Relaxed structures: Pm-3m KZnF3(110) on Pnma Sb2Se3(100)

2 cells of KZnF3(110) on 1 of Sb2Se3(100), with [001] along [010]; the film is strained by +2.0% and −1.1% in the plane and −0.4% along its normal. The learned potential PET-MAD placed the film on the substrate, for up to three pairs of terminations. DFT then relaxed up to 6 Å on each side of the interface, with the rest of the substrate held and the rest of the film rigid, and the same atoms of each slab alone.

The interface (42 F, 14 K, 16 Sb, 24 Se and 14 Zn atoms), relaxed in r2SCAN+rVV10:
110
Lattice="3.9915 0 0 0 11.6356 0 0 0 57.6" pbc="T T F"
Se 0.994 2.22 6.901
Se 2.988 5.281 7.718
Sb 2.986 0.526 7.773
Se 0.998 10.084 8.897
Sb 0.992 4.043 8.963
Sb 2.988 7.879 9.88
Se 2.992 1.492 10.151
Se 0.994 6.416 10.982
Sb 0.993 11.212 11.226
Se 2.994 9.385 12.051
Se 0.998 3.567 13.005
Sb 2.994 5.378 13.784
Se 2.994 0.633 13.996
Se 0.998 7.304 14.886
Sb 0.998 1.996 15.166
Sb 2.994 9.64 15.886
Se 2.994 4.331 16.166
Se 0.998 11.002 17.056
Sb 0.998 6.258 17.268
Se 2.994 8.068 18.047
Se 0.998 2.251 19.002
Sb 2.994 0.44 19.781
Se 2.994 5.184 19.993
Se 0.998 10.149 20.882
Sb 0.998 3.822 21.163
Sb 2.994 7.814 21.882
Se 2.994 1.487 22.163
Se 0.998 6.451 23.052
Sb 0.998 11.196 23.264
Se 2.994 9.385 24.044
Se 1.014 3.597 24.945
Sb 3.014 5.486 25.805
Se 3.01 0.691 25.994
Se 1.015 7.258 26.911
Sb 1.013 2.242 27.158
Sb 3.012 10.195 27.739
Se 3.01 4.25 28.104
Se 1.016 11.146 29.183
Sb 1.015 6.361 29.356
Se 3.011 8.077 30.067
F 3.014 5.156 31.346
F 3.014 11.255 31.362
Zn 3.014 6.801 32.434
K 1.018 9.871 32.443
F 1.019 1.339 32.497
F 1.018 6.91 32.55
Zn 3.014 1.014 32.607
K 1.018 4.055 32.586
F 3.015 2.592 33.818
F 3.014 8.401 33.773
F 3.015 5.502 34.041
F 3.015 11.324 34.089
Zn 3.015 3.967 35.349
K 1.019 6.893 35.324
F 1.019 9.729 35.333
Zn 3.015 9.741 35.331
K 1.02 1.059 35.396
F 1.019 3.909 35.355
F 3.015 2.488 36.764
F 3.015 5.397 36.764
F 3.015 8.306 36.764
F 3.015 11.215 36.764
F 1.019 1.033 38.185
Zn 3.015 1.033 38.185
K 1.019 3.942 38.185
F 1.019 6.851 38.185
Zn 3.015 6.851 38.185
K 1.019 9.76 38.185
F 3.015 2.488 39.606
F 3.015 5.397 39.606
F 3.015 8.306 39.606
F 3.015 11.215 39.606
K 1.019 1.033 41.027
F 1.019 3.942 41.027
Zn 3.015 3.942 41.027
K 1.019 6.851 41.027
F 1.019 9.76 41.027
Zn 3.015 9.76 41.027
F 3.015 2.488 42.449
F 3.015 5.397 42.449
F 3.015 8.306 42.449
F 3.015 11.215 42.449
F 1.019 1.033 43.87
Zn 3.015 1.033 43.87
K 1.019 3.942 43.87
F 1.019 6.851 43.87
Zn 3.015 6.851 43.87
K 1.019 9.76 43.87
F 3.015 2.488 45.291
F 3.015 5.397 45.291
F 3.015 8.306 45.291
F 3.015 11.215 45.291
K 1.02 1.084 46.7
F 1.018 3.913 46.719
Zn 3.014 3.948 46.716
K 1.02 6.902 46.7
F 1.018 9.731 46.719
Zn 3.014 9.766 46.716
F 3.015 5.524 47.972
F 3.015 11.341 47.972
F 3.014 2.607 48.281
F 3.014 8.425 48.281
Zn 3.015 1 49.497
Zn 3.015 6.818 49.497
F 1.019 1.341 49.575
K 1.016 4.12 49.627
F 1.019 7.159 49.575
K 1.016 9.938 49.627
F 3.012 5.382 50.703
F 3.012 11.2 50.703

The strained slab of Pm-3m KZnF3(110) alone (42 F, 14 K and 14 Zn atoms), relaxed in r2SCAN+rVV10:
70
Lattice="3.9915 0 0 0 11.6356 0 0 0 33.6" pbc="T T F"
F 3.018 5.391 7.137
F 3.018 11.209 7.137
K 1.022 4.113 8.177
K 1.022 9.93 8.176
Zn 3.018 1.003 8.345
F 1.022 1.332 8.265
Zn 3.018 6.821 8.345
F 1.022 7.15 8.265
F 3.018 2.624 9.532
F 3.018 8.442 9.532
F 3.019 5.53 9.87
F 3.018 11.348 9.87
K 1.023 1.082 11.14
F 1.023 3.91 11.111
Zn 3.018 3.947 11.108
K 1.023 6.899 11.141
F 1.023 9.727 11.111
Zn 3.018 9.765 11.108
F 3.019 2.489 12.537
F 3.019 5.398 12.537
F 3.019 8.307 12.537
F 3.019 11.216 12.537
F 1.023 1.035 13.958
Zn 3.019 1.035 13.958
K 1.023 3.943 13.958
F 1.023 6.852 13.958
Zn 3.019 6.852 13.958
K 1.023 9.761 13.958
F 3.019 2.489 15.38
F 3.019 5.398 15.38
F 3.019 8.307 15.38
F 3.019 11.216 15.38
K 1.023 1.035 16.801
F 1.023 3.943 16.801
Zn 3.019 3.943 16.801
K 1.023 6.852 16.801
F 1.023 9.761 16.801
Zn 3.019 9.761 16.801
F 3.019 2.489 18.222
F 3.019 5.398 18.222
F 3.019 8.307 18.222
F 3.019 11.216 18.222
F 1.023 1.035 19.643
Zn 3.019 1.035 19.643
K 1.023 3.943 19.643
F 1.023 6.852 19.643
Zn 3.019 6.852 19.643
K 1.023 9.761 19.643
F 3.019 2.489 21.065
F 3.019 5.398 21.065
F 3.019 8.307 21.065
F 3.019 11.216 21.065
K 1.024 1.085 22.474
F 1.021 3.914 22.493
Zn 3.018 3.949 22.49
K 1.024 6.903 22.474
F 1.021 9.732 22.493
Zn 3.018 9.767 22.49
F 3.019 5.525 23.745
F 3.019 11.343 23.745
F 3.017 2.609 24.055
F 3.017 8.427 24.055
Zn 3.019 1.001 25.271
F 1.023 1.342 25.349
Zn 3.019 6.819 25.271
F 1.023 7.16 25.349
K 1.02 4.122 25.401
K 1.02 9.939 25.401
F 3.016 5.383 26.477
F 3.016 11.201 26.477
